Relaxed surfaces of HoRh3B2 (P6/mmm)

Miller indices refer to the conventional cell with roughly a = 5.4 Å, c = 3.1 Å. A slab's termination, or an adsorbate's site, needn't be the most stable one. Unless it was free, the lattice is the bulk crystal's, which may come from another functional.

A (10-10) slab (4 B, 2 Ho and 6 Rh atoms), relaxed in r2SCAN with the first 6 atoms held:
12
Lattice="3.1095 0 0 0 5.3777 0 0 0 23.102" pbc="T T F"
Rh 1.555 2.689 6.373
Ho 0 0 6.697
B 0 2.689 7.71
Rh 1.555 1.344 8.749
Rh 1.555 4.033 8.749
B 0 0 9.525
Ho 0 2.689 11.038
Rh 1.555 0 11.082
B 0 0 12.652
Rh 1.555 1.364 13.392
Rh 1.555 4.014 13.392
B 0 2.689 13.717

A (10-10) slab with S added as an adsorbate (8 B, 4 Ho, 12 Rh and 1 S atoms), relaxed in r2SCAN with the first 12 atoms held:
25
Lattice="3.1095 5.3777 0 -3.1095 5.3777 0 0 0 23.102" pbc="T T F"
B 0 2.689 6.866
B 0 8.067 6.866
Rh -1.555 4.015 7.206
Rh 1.555 4.015 7.206
Rh -1.555 6.741 7.206
Rh 1.555 6.741 7.206
B 0 0 7.954
B 0 5.378 7.954
Ho 0 2.689 9.525
Rh -1.555 5.378 9.525
Rh 1.555 5.378 9.525
Ho 0 8.067 9.525
B 0.003 5.36 11.119
B -0.003 10.738 11.119
Rh -1.555 4.017 11.838
Rh 1.555 4.021 11.833
Rh 1.555 6.73 11.828
Rh -1.555 6.723 11.857
B -0.01 2.645 12.865
B 0.01 8.022 12.865
Ho 0.005 0.016 13.971
Ho -0.005 5.394 13.971
Rh 1.555 2.759 14.203
Rh 1.555 8.003 14.229
S -1.555 4.305 15.85

A (10-10) slab with S added as an adsorbate (8 B, 4 Ho, 12 Rh and 1 S atoms), relaxed in r2SCAN with the first 12 atoms held:
25
Lattice="3.1095 5.3777 0 -3.1095 5.3777 0 0 0 23.102" pbc="T T F"
B 0 2.689 6.866
B 0 8.067 6.866
Rh -1.555 4.015 7.206
Rh 1.555 4.015 7.206
Rh -1.555 6.741 7.206
Rh 1.555 6.741 7.206
B 0 0 7.954
B 0 5.378 7.954
Ho 0 2.689 9.525
Rh -1.555 5.378 9.525
Rh 1.555 5.378 9.525
Ho 0 8.067 9.525
B 0 0.054 11.118
B 0 5.38 11.096
Rh -1.549 6.75 11.829
Rh 1.549 6.75 11.829
Rh -1.587 4.043 11.854
Rh 1.587 4.043 11.854
B 0 2.754 12.697
B 0 8.131 12.966
Ho 0 5.482 13.867
Ho 0 10.662 14.044
Rh -1.408 2.692 14.207
Rh 1.408 2.692 14.207
S 0 1.822 15.918
